Relaxed structures: F-43m CdTe(110) on Pnma La2TiO5(001)

3 cells of CdTe(110) on 2 of La2TiO5(001), with [1-1-2] along [010]; the film is strained by −1.9% and −2.7% in the plane and +2.5% along its normal. The learned potential PET-MAD placed the film on the substrate, for up to three pairs of terminations. DFT then relaxed up to 6 Å on each side of the interface, with the rest of the substrate held and the rest of the film rigid, and the same atoms of each slab alone.

The strained slab of F-43m CdTe(110) alone (30 Cd and 30 Te atoms), relaxed in r2SCAN+rVV10:
60
Lattice="7.8388 0 0 0 10.9959 0 0 0 35.84" pbc="T T F"
Te 6.374 2.468 7.053
Te 1.149 6.133 7.053
Te 3.762 9.799 7.053
Cd 3.968 1.422 7.896
Cd 6.581 5.087 7.896
Cd 1.355 8.753 7.896
Cd 7.411 1.739 9.55
Cd 2.185 5.404 9.55
Cd 4.798 9.07 9.55
Te 2.254 2.593 9.709
Te 4.867 6.259 9.709
Te 7.479 9.924 9.709
Cd 3.568 1.689 12.009
Te 6.229 2.557 12.008
Cd 6.181 5.355 12.009
Te 1.004 6.222 12.008
Cd 0.956 9.02 12.009
Te 3.616 9.887 12.008
Cd 7.488 1.689 14.374
Te 2.31 2.557 14.373
Cd 2.262 5.355 14.374
Te 4.923 6.222 14.373
Cd 4.875 9.02 14.374
Te 7.536 9.887 14.373
Cd 3.568 1.689 16.739
Te 6.229 2.557 16.737
Cd 6.181 5.355 16.739
Te 1.004 6.222 16.737
Cd 0.956 9.02 16.739
Te 3.616 9.887 16.737
Cd 7.488 1.689 19.103
Te 2.31 2.557 19.102
Cd 2.262 5.355 19.103
Te 4.923 6.222 19.102
Cd 4.875 9.02 19.103
Te 7.536 9.887 19.102
Cd 3.568 1.689 21.468
Te 6.229 2.557 21.467
Cd 6.181 5.355 21.468
Te 1.004 6.222 21.467
Cd 0.956 9.02 21.468
Te 3.616 9.887 21.467
Cd 7.488 1.689 23.833
Te 2.31 2.557 23.831
Cd 2.262 5.355 23.833
Te 4.923 6.222 23.831
Cd 4.875 9.02 23.833
Te 7.536 9.887 23.831
Te 6.176 2.591 26.129
Te 0.95 6.256 26.129
Te 3.563 9.921 26.129
Cd 3.496 1.736 26.286
Cd 6.109 5.401 26.286
Cd 0.883 9.066 26.286
Cd 0.05 1.422 27.943
Cd 2.663 5.087 27.943
Cd 5.276 8.753 27.943
Te 2.461 2.466 28.787
Te 5.074 6.131 28.787
Te 7.687 9.797 28.787

The interface (30 Cd, 32 La, 80 O, 30 Te and 16 Ti atoms), relaxed in r2SCAN+rVV10:
188
Lattice="7.8388 0 0 0 10.9959 0 0 0 61.44" pbc="T T F"
La 2.939 7.465 6.549
La 6.859 7.465 6.549
O 0.976 6.422 6.89
O 4.895 6.422 6.89
O 0.981 9.132 7.052
O 4.9 9.132 7.052
O 2.94 8.225 8.779
O 6.86 8.225 8.779
Ti 0.977 8.872 8.816
Ti 4.897 8.872 8.816
O 0.979 10.458 9.643
O 4.899 10.458 9.643
La 2.939 1.049 9.857
La 6.858 1.049 9.857
O 0.979 2.314 9.966
O 4.898 2.314 9.966
O 0.981 7.804 10.496
O 4.9 7.804 10.496
La 2.941 6.545 10.672
La 6.86 6.545 10.672
O 0.983 5.094 11.229
O 4.902 5.094 11.229
Ti 0.985 3.352 11.531
Ti 4.905 3.352 11.531
O 2.938 2.851 11.599
O 6.858 2.851 11.599
O 2.939 10.923 11.857
O 6.858 10.923 11.857
La 0.98 9.512 12.254
La 4.899 9.512 12.254
O 2.939 7.957 12.595
O 6.859 7.957 12.595
O 0.98 3.003 13.39
O 4.899 3.003 13.39
La 2.939 1.494 13.696
La 6.859 1.494 13.696
O 0.98 0.092 14.163
O 4.899 0.092 14.163
O 0.98 8.112 14.416
O 4.899 8.112 14.416
Ti 2.939 7.625 14.455
Ti 6.859 7.625 14.455
O 2.939 5.906 14.934
O 6.859 5.906 14.934
La 0.98 4.445 15.441
La 4.899 4.445 15.441
O 2.939 3.089 15.604
O 6.859 3.089 15.604
O 2.939 8.587 16.085
O 6.859 8.587 16.085
La 0.98 9.943 16.247
La 4.899 9.943 16.247
O 2.939 0.408 16.755
O 6.859 0.408 16.755
Ti 2.939 2.127 17.234
Ti 6.859 2.127 17.234
O 0.98 2.614 17.272
O 4.899 2.614 17.272
O 0.98 5.59 17.525
O 4.899 5.59 17.525
La 2.939 6.992 17.993
La 6.859 6.992 17.993
O 0.98 8.501 18.298
O 4.899 8.501 18.298
O 2.939 2.495 19.079
O 6.859 2.495 19.079
La 0.98 4.004 19.385
La 4.899 4.004 19.385
O 2.939 5.406 19.852
O 6.859 5.406 19.852
O 2.939 8.382 20.105
O 6.859 8.382 20.105
Ti 0.98 8.868 20.144
Ti 4.899 8.868 20.144
O 0.98 10.588 20.623
O 4.899 10.588 20.623
La 2.939 1.053 21.13
La 6.859 1.053 21.13
O 0.98 2.409 21.293
O 4.899 2.409 21.293
O 0.98 7.906 21.774
O 4.899 7.906 21.774
La 2.939 6.551 21.936
La 6.859 6.551 21.936
O 0.98 5.09 22.444
O 4.899 5.09 22.444
Ti 0.98 3.371 22.923
Ti 4.899 3.371 22.923
O 2.939 2.884 22.961
O 6.859 2.884 22.961
O 2.939 10.904 23.214
O 6.859 10.904 23.214
La 0.98 9.502 23.682
La 4.899 9.502 23.682
O 2.939 7.993 23.987
O 6.859 7.993 23.987
O 0.986 3.041 24.785
O 4.893 3.038 24.787
La 2.939 1.484 25.08
La 6.861 1.478 25.147
O 0.99 0.081 25.498
O 4.891 0.084 25.503
Ti 6.854 7.642 25.847
O 0.976 8.118 25.796
O 4.905 8.128 25.793
Ti 2.94 7.646 25.87
O 6.851 5.888 26.167
O 2.943 5.905 26.269
La 4.937 4.438 26.698
La 0.938 4.455 26.693
O 2.925 3.195 26.897
O 6.867 3.181 26.866
O 2.943 8.688 27.426
O 6.858 8.67 27.43
La 0.958 9.964 27.496
La 4.926 9.972 27.502
O 2.936 0.482 27.75
O 6.876 0.598 27.75
Ti 2.938 2.104 28.464
Ti 6.897 2.237 28.636
O 1.029 2.682 28.6
O 4.846 2.669 28.552
O 6.868 4.17 29.653
O 2.941 2.118 30.301
O 6.831 1.756 30.425
La 4.939 3.314 30.811
La 0.967 3.397 30.886
O 2.974 4.554 31.518
Te 4.07 8.293 33.116
Te 1.417 0.912 33.328
Cd 3.622 5.547 33.256
Te 6.559 4.591 33.458
Cd 1.672 9.236 34.015
Cd 6.842 1.917 34.149
Cd 5.048 8.858 35.66
Cd 2.508 1.755 35.774
Te 2.675 4.543 35.752
Cd 0.003 5.32 35.841
Te 7.779 8.134 35.845
Te 5.125 0.704 35.908
Te 1.303 0.807 38.164
Cd 6.481 1.675 38.165
Te 6.529 4.473 38.164
Cd 3.868 5.34 38.165
Te 3.916 8.138 38.164
Cd 1.255 9.005 38.165
Te 5.222 0.807 40.529
Cd 2.562 1.675 40.53
Te 2.61 4.473 40.529
Cd 7.787 5.34 40.53
Te 7.835 8.138 40.529
Cd 5.174 9.005 40.53
Te 1.303 0.807 42.893
Cd 6.481 1.675 42.895
Te 6.529 4.473 42.893
Cd 3.868 5.34 42.895
Te 3.916 8.138 42.893
Cd 1.255 9.005 42.895
Te 5.222 0.807 45.258
Cd 2.562 1.675 45.259
Te 2.61 4.473 45.258
Cd 7.787 5.34 45.259
Te 7.835 8.138 45.258
Cd 5.174 9.005 45.259
Te 1.303 0.807 47.623
Cd 6.481 1.675 47.624
Te 6.529 4.473 47.623
Cd 3.868 5.34 47.624
Te 3.916 8.138 47.623
Cd 1.255 9.005 47.624
Te 5.222 0.807 49.987
Cd 2.562 1.675 49.989
Te 2.61 4.473 49.987
Cd 7.787 5.34 49.989
Te 7.835 8.138 49.987
Cd 5.174 9.005 49.989
Te 1.25 0.773 52.285
Te 6.476 4.439 52.285
Te 3.862 8.104 52.285
Cd 6.408 1.628 52.442
Cd 3.796 5.294 52.442
Cd 1.183 8.959 52.442
Cd 2.962 1.942 54.099
Cd 0.35 5.607 54.099
Cd 5.575 9.273 54.099
Te 5.373 0.898 54.942
Te 2.76 4.563 54.942
Te 0.147 8.229 54.942

The interface (30 Cd, 32 La, 80 O, 30 Te and 16 Ti atoms), relaxed in r2SCAN+rVV10:
188
Lattice="7.8388 0 0 0 10.9959 0 0 0 61.44" pbc="T T F"
La 2.944 6.976 6.688
La 6.864 6.976 6.688
O 0.983 8.088 6.775
O 4.902 8.088 6.775
O 2.899 5.631 8.26
O 6.819 5.631 8.26
O 2.946 8.518 8.468
O 6.866 8.518 8.468
Ti 0.978 8.883 8.594
Ti 4.897 8.883 8.594
O 0.981 10.592 9.028
O 4.901 10.592 9.028
La 2.938 1.161 9.617
La 6.858 1.161 9.617
O 0.978 2.38 9.794
O 4.898 2.38 9.794
O 0.983 7.931 10.167
O 4.902 7.931 10.167
La 2.94 6.422 10.384
La 6.859 6.422 10.384
O 0.98 5.184 11.165
O 4.899 5.184 11.165
O 2.939 2.945 11.407
O 6.858 2.945 11.407
Ti 0.984 3.417 11.359
Ti 4.904 3.417 11.359
O 2.939 10.953 11.586
O 6.858 10.953 11.586
La 0.98 9.495 12.095
La 4.899 9.495 12.095
O 2.94 8.036 12.417
O 6.859 8.036 12.417
O 0.98 3.003 13.183
O 4.899 3.003 13.183
La 2.939 1.494 13.489
La 6.859 1.494 13.489
O 0.98 0.092 13.956
O 4.899 0.092 13.956
Ti 2.939 7.625 14.248
Ti 6.859 7.625 14.248
O 0.98 8.112 14.209
O 4.899 8.112 14.209
O 2.939 5.906 14.727
O 6.859 5.906 14.727
La 0.98 4.445 15.234
La 4.899 4.445 15.234
O 2.939 3.089 15.396
O 6.859 3.089 15.396
O 2.939 8.587 15.878
O 6.859 8.587 15.878
La 0.98 9.943 16.04
La 4.899 9.943 16.04
O 2.939 0.408 16.548
O 6.859 0.408 16.548
Ti 2.939 2.127 17.026
Ti 6.859 2.127 17.026
O 0.98 2.614 17.065
O 4.899 2.614 17.065
O 0.98 5.59 17.318
O 4.899 5.59 17.318
La 2.939 6.992 17.786
La 6.859 6.992 17.786
O 0.98 8.501 18.091
O 4.899 8.501 18.091
O 2.939 2.495 18.872
O 6.859 2.495 18.872
La 0.98 4.004 19.178
La 4.899 4.004 19.178
O 2.939 5.406 19.645
O 6.859 5.406 19.645
O 2.939 8.382 19.898
O 6.859 8.382 19.898
Ti 0.98 8.868 19.937
Ti 4.899 8.868 19.937
O 0.98 10.588 20.416
O 4.899 10.588 20.416
La 2.939 1.053 20.923
La 6.859 1.053 20.923
O 0.98 2.409 21.085
O 4.899 2.409 21.085
O 0.98 7.906 21.567
O 4.899 7.906 21.567
La 2.939 6.551 21.729
La 6.859 6.551 21.729
O 0.98 5.09 22.237
O 4.899 5.09 22.237
Ti 0.98 3.371 22.716
Ti 4.899 3.371 22.716
O 2.939 2.884 22.754
O 6.859 2.884 22.754
O 2.939 10.904 23.007
O 6.859 10.904 23.007
La 0.98 9.502 23.475
La 4.899 9.502 23.475
O 2.939 7.993 23.78
O 6.859 7.993 23.78
O 0.981 2.973 24.558
O 4.897 2.972 24.554
La 2.938 1.506 24.871
La 6.859 1.509 24.865
O 0.973 0.075 25.366
O 4.904 0.07 25.365
Ti 2.933 7.59 25.612
Ti 6.859 7.586 25.614
O 0.977 8.071 25.562
O 4.9 8.052 25.565
O 2.925 5.813 25.805
O 6.87 5.816 25.844
La 4.883 4.567 26.533
La 0.993 4.538 26.573
O 2.944 3.027 26.84
O 6.842 3.06 26.827
O 2.937 8.645 27.174
O 6.856 8.629 27.188
La 0.967 9.872 27.329
La 4.904 9.868 27.326
O 2.929 0.376 27.978
O 6.849 0.406 28.038
Ti 2.919 2.076 28.43
Ti 6.837 2.153 28.415
O 0.997 2.473 28.54
O 4.858 2.462 28.568
O 4.848 5.425 28.621
O 1.154 5.399 28.663
O 6.854 3.116 30.12
La 4.858 4.175 30.238
La 1.003 4.151 30.277
O 2.905 2.703 30.419
Te 5.716 1.417 32.639
Cd 3.061 2.275 32.612
Te 0.389 8.898 32.603
Te 2.984 5.209 32.936
Cd 5.791 9.823 33.489
Cd 0.613 6.415 33.66
Te 1.662 1.537 35.058
Cd 6.729 2.121 35.118
Cd 1.382 9.759 35.119
Te 6.789 4.984 35.292
Cd 4.204 5.987 35.292
Te 4.056 8.767 35.319
Te 5.483 1.459 37.574
Cd 2.822 2.327 37.575
Te 2.87 5.124 37.574
Cd 0.209 5.992 37.575
Te 0.257 8.79 37.574
Cd 5.435 9.657 37.575
Te 1.563 1.459 39.939
Cd 6.741 2.327 39.94
Te 6.789 5.124 39.939
Cd 4.128 5.992 39.94
Te 4.176 8.79 39.939
Cd 1.515 9.657 39.94
Te 5.483 1.459 42.303
Cd 2.822 2.327 42.305
Te 2.87 5.124 42.303
Cd 0.209 5.992 42.305
Te 0.257 8.79 42.303
Cd 5.435 9.657 42.305
Te 1.563 1.459 44.668
Cd 6.741 2.327 44.669
Te 6.789 5.124 44.668
Cd 4.128 5.992 44.669
Te 4.176 8.79 44.668
Cd 1.515 9.657 44.669
Te 5.483 1.459 47.033
Cd 2.822 2.327 47.034
Te 2.87 5.124 47.033
Cd 0.209 5.992 47.034
Te 0.257 8.79 47.033
Cd 5.435 9.657 47.034
Te 1.563 1.459 49.397
Cd 6.741 2.327 49.399
Te 6.789 5.124 49.397
Cd 4.128 5.992 49.399
Te 4.176 8.79 49.397
Cd 1.515 9.657 49.399
Te 5.429 1.425 51.695
Te 2.816 5.09 51.695
Te 0.203 8.756 51.695
Cd 2.749 2.28 51.852
Cd 0.137 5.946 51.852
Cd 5.362 9.611 51.852
Cd 7.142 2.594 53.509
Cd 4.529 6.259 53.509
Cd 1.916 9.924 53.509
Te 1.714 1.55 54.353
Te 6.94 5.215 54.353
Te 4.327 8.88 54.353
